Relaxed surfaces of Zr4Si5Se (Cmcm)

Miller indices refer to the conventional cell with roughly a = 3.7 Å, b = 51.7 Å, c = 3.7 Å. A slab's termination, or an adsorbate's site, needn't be the most stable one. Unless it was free, the lattice is the bulk crystal's, which may come from another functional.

A (010) slab (2 Se, 10 Si and 8 Zr atoms), relaxed in r2SCAN:
20
Lattice="3.6932 0 0 0 3.7105 0 0 0 38.7354" pbc="T T F"
Se 0.923 0 7.416
Zr 2.77 1.855 8.502
Si 2.77 0 10.633
Si 0.923 1.855 10.629
Zr 0.923 0 12.78
Si 2.77 1.855 13.602
Si 0.923 1.855 15.141
Zr 2.77 0 15.814
Zr 0.923 1.855 17.912
Si 2.77 0 18.587
Si 0.923 0 20.148
Zr 2.77 1.855 20.823
Zr 0.923 0 22.922
Si 2.77 1.855 23.594
Si 0.923 1.855 25.133
Zr 2.77 0 25.956
Si 0.923 0 28.102
Si 2.77 1.855 28.106
Zr 0.923 1.855 30.233
Se 2.77 0 31.32

A (171) slab (10 Se, 50 Si and 40 Zr atoms), relaxed in r2SCAN:
100
Lattice="5.2353 0 0 1.266 27.3831 0 0 0 26.4624" pbc="T T F"
Si 2.039 16.599 7.404
Si 5.973 21.789 7.737
Se 3.355 6.062 7.802
Zr 4.607 17.181 7.809
Zr 0.739 5.204 8.005
Si 5.911 14.759 8.093
Zr 3.309 22.358 8.134
Zr 3.298 13.979 8.176
Si 4.628 26.896 8.176
Si 2.075 2.755 8.297
Si 4.65 2.759 8.275
Si 4.614 19.877 8.307
Zr 1.995 19.218 8.418
Se 0.731 8.097 8.576
Si 2.038 11.451 8.625
Si 4.602 11.465 8.577
Zr 0.751 0.294 8.669
Si 3.273 25.039 8.7
Zr 5.893 24.381 8.815
Zr 3.346 8.973 9.084
Si 4.651 15.702 10.022
Zr 3.361 4.355 10.176
Zr 2.019 16.364 10.209
Si 3.35 20.839 10.321
Zr 0.708 13.116 10.483
Zr 5.954 21.506 10.536
Si 2.031 1.872 10.605
Si 4.696 1.867 10.601
Se 0.743 5.319 10.573
Si 2.041 25.934 10.703
Si 3.33 13.842 10.791
Zr 4.634 18.36 10.857
Si 2.053 10.628 10.968
Si 4.632 10.634 10.967
Zr 4.636 26.767 11.032
Se 3.357 7.218 11.109
Si 2.019 18.972 11.097
Zr 3.327 23.492 11.223
Zr 0.737 8.153 11.438
Si 5.941 24.122 11.477
Si 2.031 14.88 12.519
Zr 0.748 3.445 12.601
Zr 4.648 15.504 12.724
Se 3.368 4.394 12.894
Si 5.956 20.012 12.851
Si 2.08 0.972 13.032
Si 4.671 0.981 13.041
Zr 3.365 12.221 12.974
Zr 3.337 20.637 13.062
Si 0.745 12.989 13.241
Si 4.637 25.138 13.222
Si 2.036 9.771 13.431
Si 4.681 9.763 13.421
Zr 2.045 17.489 13.4
Zr 2.018 25.905 13.489
Se 0.749 6.349 13.568
Si 4.661 18.114 13.611
Zr 5.97 22.622 13.738
Zr 3.368 7.298 13.861
Si 3.351 23.246 13.943
Zr 3.379 2.59 15.024
Si 4.676 14.005 14.985
Zr 2.055 14.635 15.24
Se 0.759 3.525 15.354
Zr 0.746 11.359 15.431
Si 3.363 19.155 15.366
Si 2.063 0.115 15.494
Si 4.719 0.109 15.495
Zr 5.984 19.766 15.606
Si 2.052 24.285 15.671
Si 3.341 12.192 15.76
Se 3.373 5.425 15.889
Si 2.085 8.872 15.858
Si 4.655 8.876 15.862
Zr 4.664 16.62 15.927
Zr 4.675 25.01 15.98
Si 2.032 17.287 16.141
Zr 0.755 6.388 16.286
Zr 3.364 21.762 16.254
Si 5.967 22.424 16.441
Zr 0.77 1.771 17.379
Zr 4.724 13.746 17.648
Zr 3.366 10.449 17.793
Si 2.109 13.088 17.762
Si 3.344 26.675 17.837
Se 3.385 2.646 17.886
Si 6.015 26.661 17.885
Zr 3.387 18.909 18.044
Si 2.041 7.988 18.165
Si 4.701 7.984 18.187
Si 6.004 18.25 18.156
Si 0.754 11.231 18.287
Zr 2.073 15.768 18.328
Zr 2.084 24.147 18.287
Si 4.706 23.368 18.369
Zr 3.377 5.539 18.458
Se 0.761 4.681 18.661
Si 4.645 16.338 18.726
Zr 6.011 20.945 18.653
Si 3.343 21.527 19.058

A (111) slab (8 Se, 40 Si and 32 Zr atoms), relaxed in r2SCAN:
80
Lattice="5.2353 0 0 -1.3149 25.8382 0 0 0 25.035" pbc="T T F"
Si -0.626 21.336 7.644
Si 1.962 16.949 7.824
Si -0.677 16.964 7.836
Si 2.017 24.749 7.754
Zr 1.957 22.016 7.883
Zr -0.649 24.05 7.934
Si 0.704 5.462 8.081
Zr 3.308 6.325 8.417
Se 3.296 11.517 8.377
Se 0.676 13.691 8.549
Si 3.251 19.678 8.728
Zr 0.679 10.755 8.808
Zr 3.291 14.692 8.811
Si 1.96 0.493 8.959
Zr 0.649 19.042 9.017
Si 4.569 3.85 9.117
Zr 4.58 1.042 9.27
Zr 1.96 3.262 9.375
Si 2.008 8.457 9.71
Si 4.588 8.459 9.696
Si -0.641 16.767 10.249
Si 2.008 16.766 10.234
Si 2.031 21.223 10.412
Zr -0.619 21.93 10.414
Zr 1.986 24.018 10.486
Si -0.612 24.707 10.516
Si 3.321 5.287 10.8
Zr 0.676 6.163 10.841
Zr 3.304 10.538 11.138
Se 0.689 11.533 11.247
Se 3.306 13.531 11.254
Zr 0.689 14.528 11.287
Zr 3.316 18.867 11.576
Si 0.688 19.681 11.642
Si 4.614 0.341 11.876
Zr 2 0.996 11.867
Zr 4.62 3.094 11.943
Si 1.99 3.746 12.014
Si 1.989 8.281 12.23
Si 4.628 8.271 12.228
Si -0.601 16.629 12.805
Si 1.995 16.639 12.807
Si -0.601 21.164 13.021
Zr 2.003 21.816 13.092
Zr -0.612 23.914 13.168
Si 2.01 24.569 13.159
Si 0.701 5.229 13.393
Zr 3.307 6.043 13.459
Zr 0.699 10.382 13.748
Se 3.318 11.379 13.781
Se 0.7 13.377 13.788
Zr 3.319 14.372 13.897
Zr 0.712 18.747 14.194
Si 3.303 19.623 14.235
Si 2 0.203 14.519
Zr 4.637 0.892 14.549
Zr 2.007 2.98 14.621
Si 4.592 3.687 14.624
Si 2.03 8.143 14.786
Si 4.616 8.144 14.801
Si -0.62 16.453 15.325
Si 2.036 16.451 15.339
Zr -0.571 21.648 15.66
Zr 2.044 23.868 15.765
Si 2.055 21.06 15.918
Zr 0.74 5.868 16.018
Si -0.571 24.417 16.076
Zr 3.333 10.218 16.224
Zr 0.709 14.155 16.228
Si 3.373 5.232 16.307
Se 0.713 11.219 16.486
Zr 3.316 18.585 16.618
Se 3.327 13.393 16.658
Si 0.684 19.448 16.954
Zr 2.038 0.86 17.101
Zr 4.667 2.894 17.152
Si 2.065 7.946 17.199
Si 4.662 7.961 17.211
Si 4.606 0.161 17.281
Si 2.014 3.574 17.391

A (151) slab (10 Se, 50 Si and 40 Zr atoms), relaxed in r2SCAN with the first 38 atoms held:
100
Lattice="5.2353 0 0 -1.3394 26.6218 0 0 0 27.4015" pbc="T T F"
Si -0.639 20.111 11.398
Si 3.281 25.287 11.361
Zr 0.688 4.622 11.521
Zr 0.664 25.943 11.527
Zr 1.979 20.76 11.563
Zr 4.621 1.357 12.043
Zr 0.676 17.496 12.085
Zr -0.639 22.797 12.079
Si 2.003 2.007 12.208
Si 1.979 23.453 12.246
Si 3.293 18.302 12.29
Zr 3.306 8.777 12.575
Se 0.688 9.734 12.817
Si -0.627 15.102 12.829
Si 1.991 15.096 12.827
Si 2.003 6.378 13.317
Si 4.621 6.372 13.315
Se 3.306 11.74 13.326
Zr 0.688 12.698 13.569
Si 0.7 3.173 13.854
Si 1.991 19.468 13.936
Si 0.676 24.644 13.898
Zr 3.318 3.978 14.058
Zr -0.627 20.117 14.1
Zr 3.293 25.3 14.064
Zr 2.015 0.714 14.581
Zr 3.306 16.853 14.623
Zr 1.991 22.153 14.617
Si 4.633 1.363 14.745
Si 0.688 17.658 14.827
Si -0.627 22.809 14.783
Zr 0.7 8.133 15.112
Se 3.318 9.091 15.355
Si -0.615 14.453 15.364
Si 2.003 14.459 15.366
Si 2.015 5.729 15.852
Si 4.633 5.735 15.854
Se 0.7 11.097 15.863
Se 0.673 10.907 7.587
Zr 3.293 10.063 7.863
Si 1.944 16.328 8.014
Si -0.66 16.356 8.014
Se 3.287 12.992 8.169
Si 1.967 7.658 8.383
Si 4.63 7.657 8.404
Zr 0.666 13.918 8.592
Si 0.683 4.448 8.652
Si 1.97 20.791 8.749
Si 0.68 25.98 8.7
Zr 3.305 5.252 9.048
Zr 3.25 26.572 9.036
Zr -0.683 21.4 9.099
Si 4.564 2.662 9.378
Si -0.682 24.125 9.423
Zr 1.948 2.022 9.541
Si 0.605 18.964 9.484
Zr 3.237 18.185 9.595
Zr 1.935 23.485 9.57
Zr 0.681 9.44 10.113
Si -0.635 15.715 10.34
Se 3.299 10.438 10.407
Si 1.969 15.718 10.353
Si 2.012 7.013 10.788
Si 4.589 7.017 10.793
Se 0.679 12.357 10.793
Zr 3.296 13.302 11.022
Si 3.331 3.75 11.277
Zr 3.318 12.038 16.06
Si 3.336 2.542 16.367
Si -0.606 18.843 16.475
Si 3.312 23.998 16.46
Zr 0.726 3.293 16.601
Zr 2.001 19.482 16.679
Zr 0.697 24.636 16.655
Zr 4.648 0.059 17.149
Zr 0.702 16.253 17.153
Zr -0.621 21.518 17.214
Si 2.018 0.741 17.281
Si 3.293 17.099 17.379
Si 1.981 22.203 17.373
Zr 3.322 7.557 17.566
Si -0.627 13.804 17.863
Si 2.032 13.802 17.865
Se 0.704 8.465 17.995
Si 2.07 5.125 18.323
Si 4.625 5.137 18.277
Zr 0.702 11.404 18.377
Se 3.32 10.552 18.615
Zr 3.371 2.634 18.972
Si 0.756 1.84 19.12
Zr -0.578 18.82 19.152
Zr 3.333 23.987 19.15
Si 2.049 18.167 19.322
Si 0.716 23.336 19.314
Zr 3.307 15.623 19.52
Zr 0.721 26.065 19.597
Zr 2.016 20.872 19.678
Si 4.627 0.06 19.961
Si 0.675 16.373 20
Si -0.648 21.487 20.026

A (131) slab (8 Se, 40 Si and 32 Zr atoms), relaxed in r2SCAN:
80
Lattice="5.2353 0 0 1.2905 26.102 0 0 0 24.9115" pbc="T T F"
Si 3.312 5.372 7.408
Zr 0.68 6.169 7.823
Si 4.629 0.3 7.877
Zr 1.967 0.93 8.17
Si 1.931 16.798 8.186
Si 4.561 16.783 8.169
Si 1.94 3.667 8.288
Se 0.666 11.307 8.252
Si 1.982 21.259 8.44
Zr 4.568 3.033 8.492
Zr 3.284 10.515 8.616
Se 3.279 13.461 8.611
Zr 4.565 21.89 8.736
Si 4.562 24.63 8.792
Zr 5.895 14.441 8.956
Zr 1.942 24.008 9.006
Si 4.613 8.149 9.315
Si 1.96 8.151 9.301
Si 5.858 19.5 9.347
Zr 3.254 18.778 9.553
Si 0.69 4.907 10.11
Zr 3.284 5.763 10.23
Si 4.609 16.39 10.55
Si 1.966 16.39 10.568
Si 3.3 25.938 10.606
Zr 4.612 0.52 10.683
Zr 0.675 10.089 10.922
Zr 1.993 2.594 11.022
Se 3.294 11.067 11.116
Si 4.598 3.237 11.163
Si 4.631 20.823 11.161
Zr 1.983 21.518 11.236
Se 0.676 13.062 11.285
Zr 3.293 14.054 11.407
Zr 4.593 23.592 11.561
Si 1.975 24.241 11.694
Si 1.997 7.727 11.804
Si 4.599 7.737 11.809
Zr 5.922 18.356 12.084
Si 3.295 19.16 12.237
Si 3.304 4.58 12.675
Zr 0.677 5.383 12.828
Si 2 16.003 13.103
Si 4.602 16.013 13.108
Si 5.915 25.601 13.218
Zr 2.006 0.148 13.351
Zr 3.306 9.686 13.504
Se 0.688 10.677 13.627
Zr 4.616 2.221 13.675
Si 2.001 20.502 13.748
Si 1.968 2.917 13.751
Se 3.305 12.672 13.796
Zr 4.606 21.146 13.89
Zr 0.689 13.651 13.99
Zr 1.987 23.219 14.229
Si 4.633 7.349 14.343
Si 4.59 23.904 14.306
Si 1.99 7.349 14.362
Zr 3.315 17.976 14.681
Si 5.909 18.832 14.801
Zr 3.345 4.962 15.358
Si 0.741 4.24 15.564
Si 1.986 15.591 15.596
Si 4.639 15.588 15.611
Zr 5.947 25.834 15.906
Zr 0.705 9.299 15.956
Si 3.327 25.211 16.119
Zr 2.034 1.849 16.176
Se 3.32 10.278 16.301
Zr 3.316 13.225 16.295
Zr 2.031 20.706 16.419
Si 4.617 2.481 16.472
Si 4.659 20.073 16.623
Si 4.668 6.941 16.726
Si 2.038 6.956 16.743
Se 0.698 12.433 16.659
Zr 4.633 22.809 16.741
Si 1.97 23.44 17.034
Zr 5.919 17.571 17.089
Si 3.287 18.368 17.503

A (151) slab (10 Se, 50 Si and 40 Zr atoms), relaxed in r2SCAN:
100
Lattice="5.2353 0 0 -1.3394 26.6218 0 0 0 27.2" pbc="T T F"
Se 3.339 12.251 7.462
Si 0.655 2.893 7.726
Si 2.182 6.528 7.749
Si 0.679 24.603 7.876
Si 2.021 19.468 8.018
Si 0.338 5.189 8.072
Zr 0.711 12.828 8.098
Zr 3.255 25.225 8.227
Zr 3.17 3.998 8.336
Zr -0.648 20.069 8.374
Si 4.455 1.278 8.564
Si -0.67 22.778 8.626
Zr 1.886 0.637 8.722
Zr 1.951 22.144 8.792
Si 0.666 17.695 8.865
Zr 3.284 16.962 9
Zr 0.768 8.067 9.492
Se 3.398 9.006 9.475
Si -0.618 14.561 9.637
Si 2.043 14.541 9.69
Se 0.737 11.055 9.981
Si 2.085 5.738 10.109
Si 4.577 5.701 10.239
Zr 3.348 12.089 10.327
Si 3.312 2.412 10.461
Si 3.306 23.931 10.543
Zr 0.692 3.297 10.683
Si -0.596 18.806 10.714
Zr 0.673 24.608 10.698
Zr 2.004 19.478 10.841
Zr 4.615 0.028 11.185
Zr -0.629 21.517 11.305
Si 1.986 0.671 11.393
Zr 0.695 16.296 11.441
Si 1.99 22.147 11.485
Si 3.317 17.041 11.644
Zr 3.338 7.517 11.891
Se 0.727 8.456 12.137
Si -0.594 13.864 12.127
Si 2.028 13.869 12.107
Si 2.012 5.042 12.607
Si 4.661 5.031 12.594
Se 3.341 10.451 12.552
Zr 0.713 11.448 12.823
Si 0.705 1.846 13.026
Si 0.694 23.344 13.135
Zr 3.328 2.642 13.237
Si 2.027 18.219 13.282
Zr 3.309 23.988 13.286
Zr -0.596 18.864 13.427
Zr 0.694 26.015 13.773
Si 4.645 0.038 13.918
Zr 2.024 20.891 13.914
Zr 3.345 15.615 13.963
Si -0.597 21.535 14.065
Si 0.733 16.411 14.174
Zr 0.724 6.809 14.377
Se 3.332 7.806 14.648
Si -0.575 13.216 14.593
Si 2.011 13.226 14.606
Si 2.031 4.393 15.073
Si 4.645 4.389 15.093
Se 0.71 9.802 15.063
Zr 3.335 10.74 15.309
Si 3.356 1.216 15.556
Si 3.344 22.731 15.715
Zr 0.742 1.961 15.759
Si -0.548 17.586 15.807
Zr 0.727 23.362 15.895
Zr 2.057 18.229 16.015
Zr 3.329 25.401 16.359
Zr 0.746 14.961 16.517
Zr -0.575 20.271 16.502
Si 0.694 26.073 16.486
Si 3.361 15.845 16.739
Si 2.027 20.948 16.657
Zr 3.325 6.168 16.873
Si 2.096 12.556 16.96
Si 4.587 12.52 17.091
Se 0.7 7.202 17.219
Si 4.629 3.716 17.51
Si 2.056 3.697 17.563
Se 3.275 9.251 17.725
Zr 0.669 10.19 17.708
Zr 3.389 1.295 18.2
Si 0.771 0.562 18.335
Zr 3.382 22.735 18.408
Zr -0.449 17.62 18.478
Si 2.217 16.98 18.636
Si 0.768 22.101 18.574
Zr 0.746 24.81 18.826
Zr 3.502 14.259 18.864
Zr 2.078 19.654 18.973
Zr 0.726 5.429 19.102
Si 1.099 13.068 19.128
Si 3.312 25.411 19.182
Si -0.581 20.276 19.324
Si 4.49 11.729 19.451
Si 0.783 15.364 19.474
Se 3.334 6.006 19.738

A (041) slab (6 Se, 30 Si and 24 Zr atoms), relaxed in r2SCAN:
60
Lattice="3.7105 0 0 1.8553 26.8414 0 0 0 27.0481" pbc="T T F"
Si 1.855 17.117 7.608
Zr 3.711 18.959 8.274
Si 1.855 13.374 8.746
Si 3.711 21.855 8.744
Se 1.855 8.315 8.763
Zr 3.711 15.619 9.168
Zr 1.855 23.836 9.431
Si 1.855 4.603 9.703
Si 1.855 17.871 9.821
Zr 1.855 10.93 9.944
Si 1.855 26.711 9.977
Zr 3.71 6.86 10.222
Si 3.711 13.051 10.347
Zr 1.855 20.603 10.417
Zr 1.855 2.029 10.744
Si 3.711 22.733 10.98
Si 1.855 15.877 11.182
Si 3.711 4.153 11.251
Se 3.711 9.564 11.333
Zr 3.71 25.423 11.652
Zr 3.711 18.05 11.752
Si 3.71 0.662 12.205
Si 1.855 12.563 12.243
Se 1.855 7.126 12.284
Si 3.711 20.749 12.421
Zr 3.711 14.651 12.799
Zr 1.855 22.895 12.962
Si 1.855 3.562 13.094
Zr 1.855 10.013 13.337
Si 1.855 16.908 13.388
Zr 3.711 5.649 13.711
Si 1.855 25.595 13.66
Si 3.711 12.099 13.954
Zr 1.855 19.608 14.086
Zr 1.855 1.011 14.249
Si 3.711 21.754 14.627
Si 3.711 3.098 14.805
Se 3.711 8.535 14.765
Si 1.855 15 14.843
Zr 3.71 24.453 15.296
Zr 3.711 17.08 15.396
Se 1.855 6.098 15.716
Si 1.855 11.509 15.797
Si 1.855 26.626 15.866
Si 3.711 19.77 16.068
Zr 3.711 13.633 16.304
Zr 1.855 21.9 16.631
Si 1.855 2.61 16.701
Zr 1.855 8.801 16.826
Zr 3.711 4.731 17.104
Si 1.855 15.792 17.071
Si 1.855 24.632 17.227
Si 3.711 11.059 17.345
Zr 1.855 18.667 17.617
Zr 1.855 0.043 17.881
Si 3.711 2.288 18.302
Se 3.711 7.347 18.286
Si 3.711 20.648 18.304
Zr 3.71 23.544 18.774
Si 1.855 25.386 19.44

A (170) slab (8 Se, 40 Si and 32 Zr atoms), relaxed in r2SCAN:
80
Lattice="3.6932 0 0 0 28.8887 0 0 0 28.1421" pbc="T T F"
Zr 0.923 9.107 7.703
Se 0.923 20.547 7.873
Si 0.923 11.844 8.035
Zr 0.923 3.715 8.099
Si 0.923 24.337 8.139
Si 0.923 6.499 8.398
Si 0.923 15.589 8.787
Zr 0.923 26.968 8.787
Si 0.923 1.11 8.852
Si 2.77 10.597 8.87
Zr 2.77 22.236 9.065
Si 2.77 5.212 9.249
Zr 0.923 18.212 9.518
Zr 2.77 13.485 9.593
Si 2.77 25.061 9.626
Si 2.77 28.746 9.704
Zr 2.77 8.011 10.019
Si 2.77 16.214 10.299
Zr 2.77 2.655 10.417
Se 2.77 19.806 10.635
Zr 0.923 10.758 10.86
Se 0.923 22.383 11.146
Zr 0.923 5.391 11.249
Si 0.923 26.02 11.3
Si 0.923 13.565 11.603
Zr 0.923 28.8 11.82
Si 0.923 8.23 12.015
Si 0.923 17.015 12.072
Si 2.77 12.161 12.283
Zr 2.77 24.113 12.297
Si 0.923 2.888 12.417
Si 2.77 6.808 12.686
Zr 0.923 19.739 12.698
Si 2.77 26.896 12.837
Zr 2.77 15.091 12.995
Si 2.77 1.506 13.104
Zr 2.77 9.642 13.466
Si 2.77 17.82 13.675
Se 2.77 21.47 13.786
Zr 2.77 4.298 13.877
Zr 0.923 12.383 14.265
Se 0.923 24.1 14.356
Si 0.923 27.75 14.467
Zr 0.923 7.038 14.676
Si 0.923 15.174 15.038
Zr 0.923 1.589 15.147
Si 0.923 18.674 15.305
Zr 2.77 25.83 15.444
Si 0.923 9.873 15.456
Si 2.77 13.792 15.726
Zr 0.923 21.456 15.845
Si 0.923 4.52 15.859
Si 2.77 8.451 16.127
Si 2.77 28.554 16.071
Zr 2.77 16.769 16.322
Si 2.77 3.116 16.539
Si 2.77 19.549 16.842
Zr 2.77 11.29 16.894
Se 2.77 23.187 16.996
Zr 2.77 5.922 17.282
Se 0.923 25.763 17.507
Zr 0.923 14.026 17.726
Si 0.923 0.467 17.843
Zr 0.923 8.669 18.123
Si 0.923 16.823 18.438
Zr 0.923 3.196 18.549
Si 0.923 20.508 18.517
Zr 2.77 27.358 18.625
Si 0.923 11.469 18.893
Zr 0.923 23.334 19.077
Si 0.923 6.083 19.272
Si 2.77 15.57 19.291
Si 2.77 1.091 19.356
Zr 2.77 18.601 19.355
Si 2.77 10.181 19.744
Zr 2.77 12.966 20.043
Si 2.77 21.233 20.003
Si 2.77 4.837 20.107
Se 2.77 25.022 20.269
Zr 2.77 7.573 20.439

A (061) slab (8 Se, 40 Si and 32 Zr atoms), relaxed in r2SCAN:
80
Lattice="3.7105 0 0 1.8553 28.0831 0 0 0 31.4247" pbc="T T F"
Si 1.855 13.966 7.534
Si 1.855 10.114 8.209
Zr 3.711 15.692 8.466
Zr 3.711 12.278 8.877
Zr 1.855 7.642 9.208
Si 3.711 18.46 9.339
Si 3.711 9.609 9.756
Si 1.855 14.376 9.835
Se 3.711 5.897 10.063
Zr 1.855 20.31 10.324
Zr 1.855 16.978 10.818
Si 1.855 12.199 10.895
Se 1.855 3.091 11.019
Si 1.855 23.025 11.307
Si 1.855 8.781 11.598
Si 3.711 18.987 11.683
Si 3.711 27.607 11.681
Zr 3.711 14.268 11.779
Zr 1.855 5.986 12.246
Zr 3.711 1.694 12.377
Zr 3.711 10.767 12.362
Zr 3.711 24.998 12.385
Si 3.711 16.83 12.817
Zr 3.711 21.519 12.767
Si 3.711 8.011 13.158
Si 1.855 12.906 13.218
Si 1.855 27.02 13.18
Se 3.711 4.394 13.561
Si 1.855 23.483 13.635
Zr 1.855 18.857 13.676
Zr 1.855 15.471 14.294
Si 1.855 10.776 14.368
Se 1.855 1.807 14.471
Si 1.855 7.276 14.845
Si 1.855 21.389 14.767
Si 3.711 26.267 14.916
Si 3.711 17.501 15.148
Zr 3.711 12.803 15.188
Zr 1.855 4.586 15.639
Zr 3.711 9.272 15.718
Zr 3.711 23.58 15.707
Zr 3.71 0.184 15.786
Zr 3.711 20.049 16.236
Si 3.711 15.351 16.277
Si 3.711 6.586 16.509
Si 1.855 25.576 16.58
Si 1.855 11.464 16.658
Se 3.711 2.962 16.954
Zr 1.855 17.382 17.13
Si 1.855 22.077 17.057
Zr 1.855 13.995 17.748
Si 1.855 9.37 17.789
Se 1.855 0.375 17.863
Si 1.855 5.833 18.245
Si 1.855 19.946 18.206
Si 3.711 24.841 18.266
Si 3.711 16.022 18.608
Zr 3.711 11.333 18.658
Zr 1.855 3.075 19.048
Zr 3.711 7.854 19.04
Zr 3.711 22.086 19.063
Zr 1.855 26.867 19.179
Zr 3.711 18.584 19.646
Si 3.711 5.245 19.744
Si 3.711 13.865 19.742
Si 1.855 24.071 19.827
Si 1.855 9.827 20.117
Se 3.711 1.679 20.405
Si 1.855 20.653 20.53
Zr 1.855 15.874 20.607
Zr 1.855 12.543 21.101
Se 3.711 26.956 21.361
Si 1.855 18.476 21.589
Si 3.711 23.244 21.669
Si 3.711 14.392 22.086
Zr 1.855 25.211 22.217
Zr 3.711 20.574 22.548
Zr 3.711 17.16 22.959
Si 1.855 22.738 23.216
Si 1.855 18.887 23.891

A (130) slab (6 Se, 30 Si and 24 Zr atoms), relaxed in r2SCAN:
60
Lattice="3.6932 0 0 0 26.3984 0 0 0 25.9359" pbc="T T F"
Si 0.923 9.843 7.938
Zr 0.923 25.776 7.878
Si 0.923 23.049 8.024
Se 0.923 14.895 8.158
Zr 2.77 7.739 8.295
Si 2.77 21.638 8.306
Zr 0.923 4.815 8.763
Si 0.923 2.032 8.862
Zr 0.923 12.302 9.226
Si 2.77 0.56 9.34
Si 0.923 18.498 9.314
Si 2.77 10.166 9.531
Zr 2.77 16.291 9.711
Zr 2.77 24.186 9.865
Si 0.923 7.29 10.162
Si 2.77 5.762 10.411
Zr 0.923 21.086 10.394
Se 2.77 13.546 10.711
Zr 2.77 3.043 10.854
Si 2.77 18.936 10.882
Zr 0.923 0.211 11.326
Si 0.923 10.509 11.449
Se 0.923 15.9 11.756
Si 0.923 23.844 11.819
Zr 2.77 8.411 11.867
Si 2.77 22.317 12.061
Zr 0.923 5.462 12.37
Zr 0.923 12.995 12.696
Si 0.923 19.41 12.747
Si 0.923 2.724 12.828
Si 2.77 1.187 13.108
Si 2.77 10.9 13.189
Zr 2.77 17.315 13.24
Zr 2.77 24.848 13.566
Si 0.923 7.993 13.875
Si 2.77 6.466 14.117
Zr 0.923 21.899 14.068
Se 2.77 14.41 14.18
Si 2.77 19.801 14.487
Zr 2.77 3.701 14.61
Zr 0.923 0.869 15.082
Si 0.923 11.374 15.054
Se 0.923 16.764 15.225
Zr 2.77 9.224 15.542
Si 0.923 24.548 15.525
Si 2.77 23.02 15.774
Zr 0.923 6.124 16.071
Zr 0.923 14.02 16.225
Si 0.923 20.144 16.405
Si 0.923 3.352 16.596
Si 2.77 11.812 16.622
Zr 2.77 18.008 16.71
Si 2.77 1.879 17.074
Zr 2.77 25.495 17.173
Si 0.923 8.672 17.63
Zr 0.923 22.571 17.641
Se 2.77 15.415 17.778
Si 2.77 7.261 17.912
Si 2.77 20.467 17.998
Zr 2.77 4.534 18.058
